Relaxed surfaces of Hf3Ta2C5 (Immm)

Miller indices refer to the conventional cell with roughly a = 3.2 Å, b = 4.6 Å, c = 16.1 Å. A slab's termination, or an adsorbate's site, needn't be the most stable one. Unless it was free, the lattice is the bulk crystal's, which may come from another functional.

A (105) slab (20 C, 12 Hf and 8 Ta atoms), relaxed in r2SCAN:
40
Lattice="4.5561 0 0 -2.278 11.4074 0 0 0 21.9164" pbc="T T F"
C 0 0.053 7.54
C 2.278 2.28 7.533
C 2.278 6.827 7.508
C 0 9.066 7.489
Hf 2.278 0.015 7.586
C 0 4.556 7.552
Hf 2.278 4.559 7.589
Hf 2.278 9.108 7.594
Ta 0 2.278 7.731
Ta 0.001 6.826 7.686
C 2.278 0 9.779
C 0 2.283 9.795
C 2.278 4.558 9.787
C 0 6.808 9.757
Hf 0 9.13 9.836
C 2.278 9.16 9.8
Hf 2.278 2.283 9.855
Ta 0 4.553 9.851
Hf 2.278 6.855 9.854
Ta 2.278 11.384 9.867
Ta 0 2.302 12.049
C 2.278 2.279 12.137
C 0 4.526 12.117
Hf 2.278 4.556 12.08
Hf 0 6.831 12.063
C 0 9.128 12.129
Ta 2.278 9.133 12.065
Hf 0 11.403 12.062
C 2.278 11.403 12.122
C 2.278 6.878 12.159
Ta 0 0.001 14.186
Ta 2.277 6.86 14.23
Hf 2.278 2.264 14.33
Hf 0 4.578 14.323
Hf 0 9.127 14.327
C 2.278 -0.001 14.383
C 0 2.225 14.376
C 2.278 4.62 14.427
C 0 6.859 14.408
C 2.278 9.13 14.364

A (105) slab with O added as an adsorbate (40 C, 24 Hf, 1 O and 16 Ta atoms), relaxed in r2SCAN with the first 40 atoms held:
81
Lattice="9.1121 0 0 -2.278 11.4074 0 0 0 21.9164" pbc="T T F"
C 0 9.066 6.239
C 4.556 9.066 6.239
Hf 2.278 0.015 6.336
Hf 6.834 0.015 6.336
C 0 0.053 6.29
C 4.556 0.053 6.29
C 2.278 2.28 6.283
C 6.834 2.28 6.283
C 0 4.556 6.302
Hf 2.278 4.559 6.339
C 4.556 4.556 6.302
Hf 6.834 4.559 6.339
C 2.278 6.827 6.258
C 6.834 6.827 6.258
Hf 2.278 9.108 6.344
Hf 6.834 9.108 6.344
Ta 0.001 6.826 6.436
Ta 4.557 6.826 6.436
Ta 0 2.278 6.481
Ta 4.556 2.278 6.481
C 2.278 0 8.529
C 6.834 0 8.529
C 0 2.283 8.545
C 4.556 2.283 8.545
C 2.278 4.558 8.537
C 6.834 4.558 8.537
C 0 6.808 8.507
C 4.556 6.808 8.507
C 2.278 9.16 8.55
C 6.834 9.16 8.55
Hf 2.278 2.283 8.605
Hf 6.834 2.283 8.605
Ta 0 4.553 8.601
Ta 4.556 4.553 8.601
Hf 2.278 6.855 8.604
Hf 6.834 6.855 8.604
Hf 0 9.13 8.586
Hf 4.556 9.13 8.586
Ta 2.278 11.384 8.617
Ta 6.834 11.384 8.617
Hf 2.279 0.001 10.813
Ta 0.009 2.305 10.798
Ta 4.553 2.307 10.824
Hf 6.824 4.559 10.823
Hf -0.004 6.834 10.81
Hf 4.556 6.83 10.813
Ta 2.27 9.132 10.804
Ta 6.828 9.135 10.81
Hf 4.559 11.4 10.806
C 2.274 2.284 10.888
C 6.836 2.28 10.88
C 0.001 4.532 10.872
C 4.557 4.531 10.87
Hf 2.29 4.55 10.85
C 2.277 6.878 10.905
C 6.829 6.884 10.904
C -0.007 9.133 10.874
C 4.556 9.13 10.873
C -2.277 11.405 10.864
C 2.28 11.395 10.858
Ta 9.109 0.002 12.933
Ta 2.287 11.4 12.924
C 4.603 2.158 13.049
Ta 2.26 6.942 12.964
Ta 6.83 6.881 12.976
C 2.271 0.007 13.133
C 0.005 2.224 13.122
Hf 2.279 2.26 13.13
Hf 6.834 2.256 13.067
Hf -0.064 4.597 13.055
Hf 4.559 4.587 13.123
Hf -0.015 9.144 13.073
C 2.279 9.136 13.125
Hf 4.557 9.132 13.073
C 6.832 9.133 13.115
C 4.566 11.404 13.121
C 6.812 4.625 13.18
C 2.232 4.664 13.249
C -0.024 6.88 13.153
C 4.541 6.867 13.164
O 2.882 3.972 14.341

A (105) slab with O added as an adsorbate (40 C, 24 Hf, 1 O and 16 Ta atoms), relaxed in r2SCAN with the first 40 atoms held:
81
Lattice="9.1121 0 0 -2.278 11.4074 0 0 0 21.9164" pbc="T T F"
C 0 9.066 6.239
C 4.556 9.066 6.239
Hf 2.278 0.015 6.336
Hf 6.834 0.015 6.336
C 0 0.053 6.29
C 4.556 0.053 6.29
C 2.278 2.28 6.283
C 6.834 2.28 6.283
C 0 4.556 6.302
Hf 2.278 4.559 6.339
C 4.556 4.556 6.302
Hf 6.834 4.559 6.339
C 2.278 6.827 6.258
C 6.834 6.827 6.258
Hf 2.278 9.108 6.344
Hf 6.834 9.108 6.344
Ta 0.001 6.826 6.436
Ta 4.557 6.826 6.436
Ta 0 2.278 6.481
Ta 4.556 2.278 6.481
C 2.278 0 8.529
C 6.834 0 8.529
C 0 2.283 8.545
C 4.556 2.283 8.545
C 2.278 4.558 8.537
C 6.834 4.558 8.537
C 0 6.808 8.507
C 4.556 6.808 8.507
C 2.278 9.16 8.55
C 6.834 9.16 8.55
Hf 2.278 2.283 8.605
Hf 6.834 2.283 8.605
Ta 0 4.553 8.601
Ta 4.556 4.553 8.601
Hf 2.278 6.855 8.604
Hf 6.834 6.855 8.604
Hf 0 9.13 8.586
Hf 4.556 9.13 8.586
Ta 2.278 11.384 8.617
Ta 6.834 11.384 8.617
Ta -0.001 2.298 10.791
Ta 4.549 2.306 10.788
Hf 2.279 4.566 10.827
Hf 6.83 4.557 10.822
Hf 0.013 6.85 10.844
Hf 4.556 6.831 10.801
Ta 2.28 9.128 10.839
Ta 6.839 9.132 10.819
Hf 0.001 11.397 10.813
Hf 4.56 11.403 10.806
C 4.558 0 10.857
C 2.275 2.282 10.883
C 6.829 2.281 10.88
C -0.001 4.528 10.867
C 4.552 4.523 10.859
C 2.287 6.874 10.917
C 6.836 6.875 10.906
C -0.003 9.129 10.881
C 4.559 9.132 10.872
C -2.275 11.404 10.863
Ta 0.003 0 12.933
Ta 4.565 0.003 12.921
Hf -0.022 4.508 13.05
Ta 2.326 6.84 13.029
Ta 6.762 6.838 12.962
C 2.327 9.205 13.042
C 6.836 0.003 13.121
C -0.001 2.214 13.135
C 4.551 2.227 13.131
Hf 2.277 2.253 13.076
Hf 6.821 2.255 13.073
Hf 4.547 4.555 13.062
Hf 0.002 9.134 13.126
Hf 4.556 9.147 13.07
C 6.831 9.125 13.112
C -0.013 11.396 13.131
C 2.266 4.625 13.189
C 6.808 4.605 13.168
C -0.081 6.82 13.222
C 4.519 6.855 13.166
O 0.675 7.403 14.301

A (105) slab with O added as an adsorbate (40 C, 24 Hf, 1 O and 16 Ta atoms), relaxed in r2SCAN with the first 40 atoms held:
81
Lattice="9.1121 0 0 -2.278 11.4074 0 0 0 21.9164" pbc="T T F"
C 0 9.066 6.239
C 4.556 9.066 6.239
Hf 2.278 0.015 6.336
Hf 6.834 0.015 6.336
C 0 0.053 6.29
C 4.556 0.053 6.29
C 2.278 2.28 6.283
C 6.834 2.28 6.283
C 0 4.556 6.302
Hf 2.278 4.559 6.339
C 4.556 4.556 6.302
Hf 6.834 4.559 6.339
C 2.278 6.827 6.258
C 6.834 6.827 6.258
Hf 2.278 9.108 6.344
Hf 6.834 9.108 6.344
Ta 0.001 6.826 6.436
Ta 4.557 6.826 6.436
Ta 0 2.278 6.481
Ta 4.556 2.278 6.481
C 2.278 0 8.529
C 6.834 0 8.529
C 0 2.283 8.545
C 4.556 2.283 8.545
C 2.278 4.558 8.537
C 6.834 4.558 8.537
C 0 6.808 8.507
C 4.556 6.808 8.507
C 2.278 9.16 8.55
C 6.834 9.16 8.55
Hf 2.278 2.283 8.605
Hf 6.834 2.283 8.605
Ta 0 4.553 8.601
Ta 4.556 4.553 8.601
Hf 2.278 6.855 8.604
Hf 6.834 6.855 8.604
Hf 0 9.13 8.586
Hf 4.556 9.13 8.586
Ta 2.278 11.384 8.617
Ta 6.834 11.384 8.617
Ta 4.556 2.243 10.817
Ta 0 2.277 10.81
Hf 2.285 4.544 10.827
Hf 6.828 4.546 10.829
Hf 0.006 6.84 10.813
Hf 4.551 6.838 10.811
Ta 2.279 9.2 10.833
Ta 6.834 9.156 10.818
Hf 0.042 11.405 10.842
C 2.279 11.396 10.832
Hf 4.515 11.405 10.843
C 2.282 2.274 10.892
C 6.831 2.275 10.891
C 0.001 4.523 10.857
C 4.557 4.53 10.86
C 2.279 6.873 10.907
C 6.834 6.878 10.907
C 0.003 9.134 10.884
C 4.554 9.136 10.884
C -2.277 11.4 10.86
Ta 0.001 -0.001 12.947
Ta 2.281 6.865 12.972
Ta 6.834 6.855 12.975
C 0 2.236 13.108
C 4.557 2.248 13.133
Hf 2.277 2.263 13.096
Hf 6.837 2.263 13.096
Hf 0.003 4.579 13.07
Hf 4.555 4.569 13.07
C -0.003 6.856 13.149
Hf -0.005 9.121 13.091
C 2.278 9.091 13.116
Hf 4.564 9.121 13.091
C 6.835 9.116 13.098
C 2.277 4.618 13.171
C 6.835 4.622 13.166
C 4.558 6.857 13.152
C -0.059 11.403 13.177
C 4.616 11.404 13.176
Ta 2.279 11.401 13.53
O 2.28 11.369 15.265
